Relaxed structures from a DFT study of Ni on Si's site at the Lomer edge dislocation in Si (Fd-3m)

They can include metastable forms and reference structures, such as a clean host or a free molecule. Learned potentials proposed many of the starting structures, and made any amorphous part.

The defect in the dipole's cell (NiSi559, charge +2), relaxed in r2SCAN:
560
Lattice="19.118 -19.3038 -1.9265 19.1181 19.3038 1.9234 0 0 15.3992" pbc="T T T"
Si 19.193 -17.248 -0.003
Si 21.207 -15.864 -0.004
Si 17.375 -15.843 -0.004
Si 15.887 -11.681 -0.004
Si 19.622 -11.739 -0.003
Si 23.464 -11.731 -0.002
Si 12.112 -11.565 -0.006
Si 25.446 -10.369 0
Si 14.037 -10.297 -0.004
Si 17.776 -10.316 -0.002
Si 21.545 -10.345 -0.001
Si 8.271 -6.468 0.001
Si 12.109 -6.472 0
Si 15.822 -6.304 -0.001
Si 19.527 -6.191 0.003
Si 23.396 -6.169 0.002
Si 27.354 -6.043 0.001
Si 31.278 -6.044 0.002
Si 10.192 -5.231 0.001
Si 6.489 -5.012 0.001
Si 13.894 -5.018 0.001
Si 17.579 -4.808 0.001
Si 21.396 -4.808 0.004
Si 25.293 -4.748 0.001
Si 33.334 -4.739 0
Si 29.321 -4.588 0.003
Si 9.005 -1.234 0
Si 11.387 -1.235 0.001
Si 5.411 -0.756 0
Si 14.983 -0.756 0
Si 1.538 -0.701 -0.001
Si 18.867 -0.688 -0.008
Si 35.894 -0.663 -0.004
Si 22.749 -0.63 -0.047
Si 26.701 -0.604 -0.002
Si 31.946 -0.546 -0.004
Si 24.115 2.074 1.811
Si 18.839 -18.589 1.921
Si 17.574 -14.488 1.921
Si 21.391 -14.494 1.922
Si 19.524 -13.106 1.922
Si 23.391 -13.133 1.923
Si 15.817 -12.992 1.923
Si 10.179 -9.027 1.918
Si 14.042 -9.012 1.922
Si 17.778 -8.98 1.925
Si 21.547 -8.953 1.925
Si 25.447 -8.935 1.926
Si 29.312 -8.929 1.926
Si 12.113 -7.754 1.922
Si 8.258 -7.742 1.926
Si 15.888 -7.619 1.925
Si 19.625 -7.557 1.928
Si 23.467 -7.569 1.926
Si 27.376 -7.487 1.926
Si 10.195 -3.986 1.925
Si 6.588 -3.712 1.927
Si 13.801 -3.716 1.925
Si 17.393 -3.445 1.921
Si 21.23 -3.408 1.908
Si 25.174 -3.343 1.922
Si 33.459 -3.339 1.923
Si 29.325 -3.128 1.93
Si 8.509 -2.467 1.924
Si 11.882 -2.468 1.926
Si 4.986 -2.087 1.925
Si 15.403 -2.09 1.926
Si 19.208 -2.034 1.919
Si 23.087 -1.992 1.909
Si 35.561 -2.015 1.921
Si 27.086 -1.921 1.934
Si 31.562 -1.895 1.923
Si 7.939 1.902 1.925
Si 12.45 1.9 1.926
Si 3.936 2.027 1.924
Si 16.453 2.026 1.925
Si 20.315 2.059 1.919
Si 34.51 2.097 1.92
Si 27.61 2.466 1.913
Si 30.988 2.475 1.918
Si 10.194 3.116 1.926
Si 6.041 3.349 1.924
Si 14.347 3.347 1.927
Si 18.298 3.441 1.925
Si 22.133 3.46 1.89
Si 25.69 3.715 1.909
Si 32.908 3.721 1.919
Si 29.295 3.986 1.917
Si 8.255 7.484 1.926
Si 12.129 7.484 1.927
Si 16.035 7.573 1.929
Si 19.866 7.579 1.939
Si 23.606 7.635 1.934
Si 27.35 7.718 1.906
Si 10.192 8.926 1.927
Si 14.055 8.935 1.927
Si 17.946 8.969 1.934
Si 21.715 8.994 1.929
Si 25.451 9.017 1.926
Si 29.287 8.992 1.913
Si 23.68 13.003 1.927
Si 16.109 13.141 1.928
Si 19.974 13.118 1.928
Si 18.107 14.505 1.926
Si 21.923 14.498 1.926
Si 19.195 -17.248 3.847
Si 21.209 -15.865 3.846
Si 17.378 -15.843 3.846
Si 15.89 -11.679 3.849
Si 19.624 -11.738 3.848
Si 23.465 -11.731 3.849
Si 12.118 -11.562 3.849
Si 14.042 -10.294 3.85
Si 21.547 -10.343 3.85
Si 12.106 -6.48 3.849
Si 15.824 -6.303 3.848
Si 19.536 -6.175 3.845
Si 23.396 -6.162 3.849
Si 27.352 -6.037 3.85
Si 13.892 -5.022 3.849
Si 17.58 -4.803 3.848
Si 21.407 -4.782 3.843
Si 25.29 -4.739 3.85
Si 33.332 -4.736 3.848
Si 9.005 -1.234 3.85
Si 1.539 -0.702 3.849
Si 18.851 -0.7 3.85
Si 22.727 -0.657 3.842
Si 35.898 -0.663 3.846
Si 26.668 -0.554 3.841
Si 31.953 -0.545 3.847
Si 7.544 0.554 3.849
Si 3.599 0.675 3.848
Si 20.667 0.72 3.848
Si 24.54 0.765 3.808
Si 34.084 0.767 3.845
Si 28.114 1.244 3.844
Si 30.495 1.245 3.845
Si 6.167 4.745 3.85
Si 21.934 4.801 3.838
Si 25.593 5.01 3.843
Si 33.009 5.021 3.845
Si 29.301 5.23 3.844
Si 19.982 6.19 3.849
Si 23.677 6.31 3.849
Si 27.377 6.462 3.843
Si 31.221 6.469 3.845
Si 18.29 15.877 3.85
Si 20.303 17.261 3.847
Si 25.446 -10.368 3.85
Si 17.779 -10.314 3.851
Si 8.274 -6.467 3.85
Si 31.276 -6.041 3.852
Si 10.194 -5.23 3.85
Si 6.49 -5.013 3.85
Si 29.317 -4.582 3.853
Si 11.385 -1.236 3.851
Si 5.412 -0.756 3.85
Si 14.977 -0.758 3.85
Si 12.845 0.552 3.852
Si 16.789 0.675 3.852
Si 10.193 4.576 3.851
Si 14.219 4.742 3.853
Si 18.112 4.807 3.852
Si 8.23 6.038 3.851
Si 12.156 6.037 3.852
Si 16.112 6.169 3.853
Si 21.719 10.328 3.855
Si 25.453 10.297 3.853
Si 14.058 10.368 3.853
Si 17.951 10.355 3.858
Si 16.033 11.739 3.854
Si 19.874 11.75 3.853
Si 23.609 11.689 3.851
Si 12.132 11.816 3.853
Si 22.121 15.855 3.85
Si 18.839 -18.59 5.771
Si 17.574 -14.488 5.772
Si 21.391 -14.495 5.772
Si 19.524 -13.107 5.772
Si 23.391 -13.134 5.773
Si 15.816 -12.994 5.773
Si 10.181 -9.026 5.781
Si 14.046 -9.009 5.775
Si 17.785 -8.97 5.773
Si 21.548 -8.949 5.774
Si 25.446 -8.932 5.774
Si 29.312 -8.928 5.774
Si 12.115 -7.753 5.778
Si 8.259 -7.741 5.775
Si 15.891 -7.615 5.775
Si 23.467 -7.564 5.775
Si 19.633 -7.542 5.775
Si 27.375 -7.484 5.774
Si 10.194 -3.986 5.776
Si 6.588 -3.712 5.776
Si 13.8 -3.718 5.773
Si 17.387 -3.448 5.775
Si 21.221 -3.418 5.776
Si 25.167 -3.341 5.775
Si 33.458 -3.339 5.773
Si 29.314 -3.115 5.773
Si 8.508 -2.467 5.774
Si 11.881 -2.469 5.777
Si 4.986 -2.087 5.774
Si 15.401 -2.09 5.776
Si 19.203 -2.039 5.778
Si 23.072 -2.007 5.777
Si 35.561 -2.015 5.771
Si 27.06 -1.894 5.774
Si 31.561 -1.894 5.772
Si 7.939 1.902 5.775
Si 12.449 1.9 5.777
Si 3.937 2.026 5.774
Si 16.451 2.024 5.778
Si 20.312 2.055 5.778
Si 24.11 2.09 5.776
Si 34.513 2.097 5.77
Si 27.617 2.471 5.774
Si 30.993 2.475 5.772
Si 10.194 3.116 5.776
Si 6.041 3.348 5.774
Si 14.346 3.346 5.778
Si 18.297 3.439 5.779
Si 22.13 3.458 5.778
Si 25.7 3.72 5.775
Si 32.912 3.722 5.771
Si 29.303 3.99 5.772
Si 8.256 7.485 5.776
Si 12.131 7.483 5.777
Si 16.038 7.569 5.778
Si 19.882 7.555 5.779
Si 23.605 7.62 5.778
Si 27.367 7.734 5.774
Si 10.194 8.926 5.777
Si 14.058 8.933 5.777
Si 17.957 8.955 5.778
Si 21.719 8.987 5.778
Si 25.45 9.009 5.775
Si 29.3 9.005 5.773
Si 23.681 13.003 5.776
Si 16.106 13.145 5.776
Si 19.974 13.119 5.776
Si 18.106 14.507 5.774
Si 21.924 14.499 5.774
Si 19.193 -17.249 7.697
Si 21.207 -15.865 7.696
Si 17.376 -15.844 7.696
Si 15.889 -11.678 7.696
Si 19.622 -11.738 7.697
Si 23.464 -11.731 7.697
Si 12.113 -11.563 7.703
Si 25.445 -10.368 7.698
Si 14.038 -10.296 7.7
Si 17.778 -10.314 7.696
Si 21.546 -10.343 7.698
Si 8.272 -6.467 7.7
Si 12.111 -6.471 7.7
Si 15.826 -6.3 7.7
Si 19.538 -6.174 7.705
Si 23.397 -6.161 7.701
Si 27.352 -6.037 7.699
Si 31.277 -6.041 7.696
Si 10.193 -5.23 7.7
Si 6.489 -5.012 7.7
Si 13.896 -5.017 7.701
Si 17.583 -4.801 7.703
Si 21.409 -4.781 7.71
Si 25.291 -4.739 7.7
Si 33.333 -4.738 7.697
Si 29.317 -4.581 7.695
Si 9.005 -1.235 7.7
Si 11.385 -1.236 7.702
Si 5.412 -0.757 7.7
Si 14.977 -0.759 7.702
Si 1.539 -0.702 7.699
Si 18.852 -0.7 7.706
Si 22.728 -0.657 7.713
Si 35.898 -0.664 7.697
Si 26.669 -0.554 7.708
Si 31.954 -0.546 7.697
Si 7.544 0.553 7.7
Si 12.845 0.552 7.703
Si 3.599 0.674 7.698
Si 16.79 0.675 7.705
Si 20.668 0.72 7.71
Si 24.542 0.765 7.742
Si 34.084 0.766 7.695
Si 28.115 1.243 7.702
Si 30.495 1.244 7.699
Si 10.194 4.575 7.701
Si 6.167 4.745 7.699
Si 14.22 4.742 7.704
Si 18.113 4.806 7.706
Si 21.935 4.8 7.718
Si 25.594 5.011 7.707
Si 33.009 5.02 7.697
Si 29.301 5.23 7.701
Si 8.23 6.037 7.701
Si 12.156 6.036 7.702
Si 16.112 6.168 7.704
Si 19.983 6.19 7.708
Si 23.677 6.31 7.705
Si 27.378 6.463 7.704
Si 31.221 6.469 7.699
Si 21.719 10.328 7.701
Si 25.454 10.298 7.698
Si 14.058 10.368 7.701
Si 17.951 10.356 7.696
Si 16.033 11.74 7.697
Si 23.609 11.689 7.699
Si 12.132 11.815 7.701
Si 19.874 11.75 7.699
Si 18.29 15.877 7.699
Si 22.121 15.855 7.7
Si 20.304 17.26 7.697
Si 18.836 -18.591 9.621
Si 17.569 -14.488 9.621
Si 21.389 -14.495 9.621
Si 19.521 -13.107 9.622
Si 23.39 -13.133 9.622
Si 15.813 -12.992 9.621
Si 10.184 -9.017 9.625
Si 14.046 -9.008 9.623
Si 17.78 -8.978 9.621
Si 21.548 -8.953 9.623
Si 25.447 -8.935 9.623
Si 29.312 -8.929 9.623
Si 8.257 -7.74 9.625
Si 12.118 -7.748 9.624
Si 15.891 -7.617 9.624
Si 19.626 -7.556 9.622
Si 23.468 -7.569 9.624
Si 27.376 -7.487 9.623
Si 10.194 -3.986 9.625
Si 6.587 -3.712 9.626
Si 13.803 -3.714 9.625
Si 17.394 -3.444 9.629
Si 21.231 -3.406 9.645
Si 25.175 -3.343 9.629
Si 33.461 -3.342 9.623
Si 29.326 -3.127 9.619
Si 8.508 -2.467 9.625
Si 11.882 -2.469 9.627
Si 4.986 -2.088 9.624
Si 15.405 -2.088 9.629
Si 19.209 -2.032 9.638
Si 23.09 -1.99 9.647
Si 35.561 -2.016 9.621
Si 27.086 -1.92 9.616
Si 31.564 -1.897 9.622
Si 7.939 1.902 9.625
Si 12.45 1.9 9.628
Si 3.936 2.026 9.624
Si 16.454 2.025 9.632
Si 20.318 2.058 9.638
Si 34.51 2.096 9.621
Si 27.611 2.466 9.633
Si 30.989 2.474 9.626
Si 10.194 3.115 9.626
Si 6.041 3.348 9.624
Si 14.347 3.346 9.63
Si 18.299 3.44 9.634
Si 25.692 3.716 9.641
Si 32.909 3.72 9.623
Si 29.297 3.986 9.627
Si 8.255 7.484 9.625
Si 12.13 7.484 9.626
Si 16.036 7.572 9.627
Si 19.866 7.579 9.618
Si 23.606 7.635 9.621
Si 27.351 7.719 9.641
Si 10.192 8.926 9.625
Si 14.056 8.934 9.625
Si 17.946 8.969 9.62
Si 21.716 8.994 9.626
Si 25.451 9.018 9.623
Si 29.288 8.993 9.633
Si 23.681 13.004 9.625
Si 16.108 13.141 9.623
Si 19.973 13.118 9.625
Si 18.106 14.506 9.624
Si 21.923 14.499 9.623
Si 24.12 2.073 9.74
Si 22.137 3.458 9.667
Si 19.183 -17.247 11.546
Si 21.201 -15.865 11.545
Si 17.361 -15.843 11.545
Si 15.889 -11.679 11.546
Si 19.623 -11.739 11.546
Si 23.465 -11.731 11.547
Si 12.117 -11.559 11.548
Si 25.446 -10.369 11.548
Si 14.041 -10.293 11.548
Si 17.778 -10.316 11.547
Si 21.546 -10.344 11.548
Si 12.109 -6.472 11.549
Si 15.822 -6.303 11.548
Si 19.528 -6.19 11.547
Si 23.397 -6.168 11.549
Si 27.354 -6.043 11.548
Si 31.279 -6.045 11.546
Si 21.397 -4.807 11.55
Si 25.294 -4.748 11.549
Si 33.334 -4.74 11.548
Si 29.321 -4.588 11.545
Si 9.005 -1.234 11.55
Si 1.538 -0.702 11.55
Si 35.894 -0.664 11.547
Si 31.948 -0.547 11.549
Si 7.544 0.553 11.55
Si 3.598 0.674 11.548
Si 34.078 0.764 11.545
Si 6.166 4.745 11.549
Si 33.002 5.023 11.546
Si 19.951 6.229 11.545
Si 23.665 6.326 11.545
Si 25.45 10.301 11.55
Si 14.057 10.369 11.549
Si 17.95 10.357 11.549
Si 16.033 11.74 11.549
Si 23.607 11.692 11.549
Si 12.132 11.816 11.548
Si 19.873 11.751 11.55
Si 18.29 15.875 11.55
Si 22.12 15.854 11.55
Si 20.303 17.26 11.547
Si 8.271 -6.466 11.55
Si 10.192 -5.23 11.55
Si 6.488 -5.012 11.55
Si 13.894 -5.018 11.55
Si 17.58 -4.807 11.551
Si 11.386 -1.235 11.552
Si 5.411 -0.757 11.55
Si 14.983 -0.755 11.554
Si 18.867 -0.687 11.564
Si 22.751 -0.629 11.605
Si 26.702 -0.604 11.552
Si 12.849 0.552 11.553
Si 16.798 0.676 11.558
Si 20.687 0.734 11.575
Si 28.107 1.227 11.558
Si 30.485 1.242 11.55
Si 10.192 4.576 11.551
Si 14.217 4.745 11.553
Si 18.108 4.816 11.556
Si 21.89 4.863 11.554
Si 25.546 4.974 11.592
Si 29.283 5.228 11.554
Si 8.229 6.038 11.55
Si 12.154 6.037 11.552
Si 16.107 6.171 11.553
Si 27.344 6.434 11.573
Si 31.208 6.464 11.551
Si 21.718 10.33 11.551
Si 24.642 0.726 11.725
Si 18.836 -18.59 13.471
Si 17.568 -14.488 13.47
Si 21.388 -14.495 13.471
Si 19.52 -13.107 13.471
Si 23.389 -13.133 13.472
Si 15.811 -12.993 13.47
Si 10.184 -9.017 13.474
Si 14.045 -9.008 13.473
Si 17.78 -8.979 13.472
Si 21.548 -8.954 13.473
Si 25.447 -8.935 13.474
Si 29.312 -8.93 13.474
Si 8.257 -7.74 13.475
Si 12.118 -7.748 13.475
Si 15.89 -7.618 13.474
Si 19.627 -7.557 13.474
Si 23.468 -7.57 13.474
Si 27.376 -7.488 13.474
Si 10.193 -3.986 13.475
Si 6.587 -3.712 13.476
Si 13.8 -3.716 13.474
Si 17.387 -3.451 13.475
Si 21.209 -3.446 13.476
Si 25.177 -3.355 13.475
Si 33.461 -3.343 13.473
Si 29.33 -3.139 13.474
Si 8.507 -2.466 13.474
Si 11.881 -2.47 13.477
Si 4.985 -2.088 13.474
Si 15.402 -2.092 13.477
Si 23.058 -2.051 13.479
Si 19.204 -2.047 13.478
Si 35.561 -2.017 13.472
Si 27.101 -1.94 13.474
Si 31.564 -1.901 13.472
Si 7.939 1.902 13.474
Si 12.459 1.902 13.477
Si 3.932 2.027 13.473
Si 16.481 2.036 13.478
Ni 23.929 1.991 13.474
Si 20.419 2.119 13.479
Si 34.487 2.099 13.47
Si 27.512 2.451 13.472
Si 30.947 2.489 13.471
Si 10.196 3.117 13.476
Si 6.039 3.348 13.473
Si 14.359 3.349 13.478
Si 18.336 3.45 13.48
Si 25.464 3.548 13.472
Si 22.248 3.567 13.479
Si 32.88 3.724 13.47
Si 29.218 3.974 13.471
Si 8.255 7.485 13.475
Si 12.129 7.485 13.476
Si 16.033 7.575 13.477
Si 19.864 7.583 13.478
Si 23.601 7.632 13.477
Si 27.362 7.74 13.474
Si 10.192 8.926 13.475
Si 14.054 8.936 13.476
Si 17.944 8.971 13.476
Si 21.715 8.996 13.477
Si 25.446 9.017 13.474
Si 29.298 9.006 13.473
Si 23.68 13.004 13.476
Si 16.109 13.14 13.475
Si 19.973 13.118 13.476
Si 18.106 14.505 13.474
Si 21.923 14.498 13.474
Si 24.638 0.724 15.225
Si 7.544 0.554 15.399
Si 12.849 0.552 15.401
Si 3.598 0.675 15.398
Si 16.798 0.676 15.4
Si 20.685 0.734 15.383
Si 34.078 0.765 15.395
Si 28.105 1.229 15.387
Si 30.484 1.243 15.393
Si 10.192 4.576 15.4
Si 6.166 4.745 15.399
Si 14.216 4.745 15.402
Si 18.107 4.817 15.402
Si 21.888 4.863 15.401
Si 25.544 4.972 15.357
Si 33.001 5.022 15.394
Si 29.282 5.227 15.389
Si 8.229 6.038 15.4
Si 12.154 6.038 15.401
Si 16.105 6.172 15.402
Si 19.95 6.229 15.411
Si 23.664 6.326 15.408
Si 27.342 6.433 15.372
Si 31.207 6.464 15.391
Si 21.718 10.33 15.403
Si 25.45 10.3 15.4
Si 14.057 10.369 15.401
Si 17.95 10.356 15.404
Si 16.032 11.74 15.402
Si 23.607 11.692 15.4
Si 12.131 11.816 15.401
Si 19.872 11.751 15.402
Si 18.29 15.875 15.4
Si 22.12 15.854 15.4
Si 20.303 17.259 15.397
